Relaxed structures: β-In0.25Ga1.75O3/β-Al1.25Ga0.75O3 on β-Al0.25Ga1.75O3(−201)

Each layer is strained to the substrate's lattice, and an alloy is one ordered cell. In a superlattice, the layers' middles were held while the interfaces relaxed.

A superlattice of the two layers (Al15Ga30In3O72), relaxed in r2SCAN:
120
Lattice="14.6675 0 0 0 3.023 0 5.8852 0 28.0577" pbc="T T T"
O 3.327 0 0.916
O 13.066 0 0.907
O 5.665 1.512 0.883
O 10.692 1.512 0.939
O 8.194 0 1.147
O 0.782 1.512 1.202
Al 14.652 0 1.704
Ga 7.305 1.512 1.699
Ga 3.425 0 2.782
Ga 10.761 1.512 2.803
O 2.53 1.512 3.335
O 9.855 0 3.364
O 14.789 0 3.518
O 5.078 0 3.598
O 7.435 1.512 3.571
O 12.436 1.512 3.573
Al 8.4 0 4.546
Al 13.13 0 4.486
Al 5.741 1.512 4.535
Al 1.11 1.512 4.552
O 1.83 0 5.476
O 6.717 0 5.504
O 9.079 1.512 5.489
O 14.097 1.512 5.486
O 11.672 0 5.684
O 4.256 1.512 5.729
Al 3.44 0 6.243
Ga 10.764 1.512 6.236
Ga 6.86 0 7.365
Ga 14.195 1.512 7.357
O 13.29 0 7.906
O 5.958 1.512 7.886
O 3.558 0 8.05
O 8.517 0 8.146
O 10.874 1.512 8.106
O 15.872 1.512 8.108
Al 1.895 0 9.028
Al 11.82 0 9.065
Al 4.534 1.512 9.053
Al 9.179 1.512 9.082
O 5.242 0 10.017
O 10.142 0 10.034
O 2.871 1.512 9.976
O 12.488 1.512 10.015
O 15.104 0 10.245
O 7.679 1.512 10.267
Al 6.859 0 10.782
Ga 14.166 1.512 10.757
Ga 3.127 1.512 11.815
Ga 10.308 0 11.892
O 16.931 0 12.359
O 9.425 1.512 12.423
O 6.972 0 12.585
O 14.147 1.512 12.62
O 4.713 1.512 12.691
O 11.898 0 12.757
Al 5.345 0 13.634
Ga 7.963 1.512 13.634
In 15.304 0 13.67
Al 12.518 1.512 13.707
O 6.249 1.512 14.612
O 8.594 0 14.7
O 13.402 0 14.731
O 3.926 0 14.864
O 11.096 1.512 14.899
O 16.024 1.512 14.893
Ga 10.253 0 15.512
Ga 17.738 1.512 15.483
Ga 6.543 1.512 16.454
Ga 13.681 0 16.577
O 5.7 0 17.046
O 12.843 1.512 17.167
O 8.134 1.512 17.34
O 17.688 1.512 17.332
O 10.459 0 17.366
O 15.292 0 17.433
In 4.1 0 18.424
Ga 8.733 0 18.398
Ga 11.406 1.512 18.403
Ga 15.924 1.512 18.445
O 9.679 1.512 19.408
O 12.006 0 19.488
O 16.857 0 19.501
O 7.274 0 19.672
O 4.752 1.512 19.685
O 14.478 1.512 19.722
Ga 13.647 0 20.328
Ga 6.447 1.512 20.311
Ga 9.954 1.512 21.247
Ga 17.095 0 21.353
O 9.105 0 21.845
O 16.26 1.512 21.967
O 13.871 0 22.187
O 18.701 0 22.242
O 6.428 1.512 22.158
O 11.539 1.512 22.156
Ga 12.15 0 23.208
Ga 14.829 1.512 23.25
In 7.529 0 23.258
Ga 19.335 1.512 23.253
O 5.614 0 24.324
O 15.448 0 24.292
O 13.086 1.512 24.277
O 10.692 0 24.473
O 8.199 1.512 24.511
O 17.906 1.512 24.541
Ga 17.077 0 25.145
Ga 9.896 1.512 25.146
Ga 5.818 0 26.182
Ga 13.213 1.512 26.151
O 12.331 0 26.758
O 19.634 1.512 26.785
O 14.881 1.512 26.941
O 7.479 0 27.001
O 17.305 0 27.009
O 9.986 1.512 27.001
Al 10.893 0 27.986
Ga 15.564 0 27.964
Ga 8.169 1.512 27.981
Al 18.254 1.512 28.028
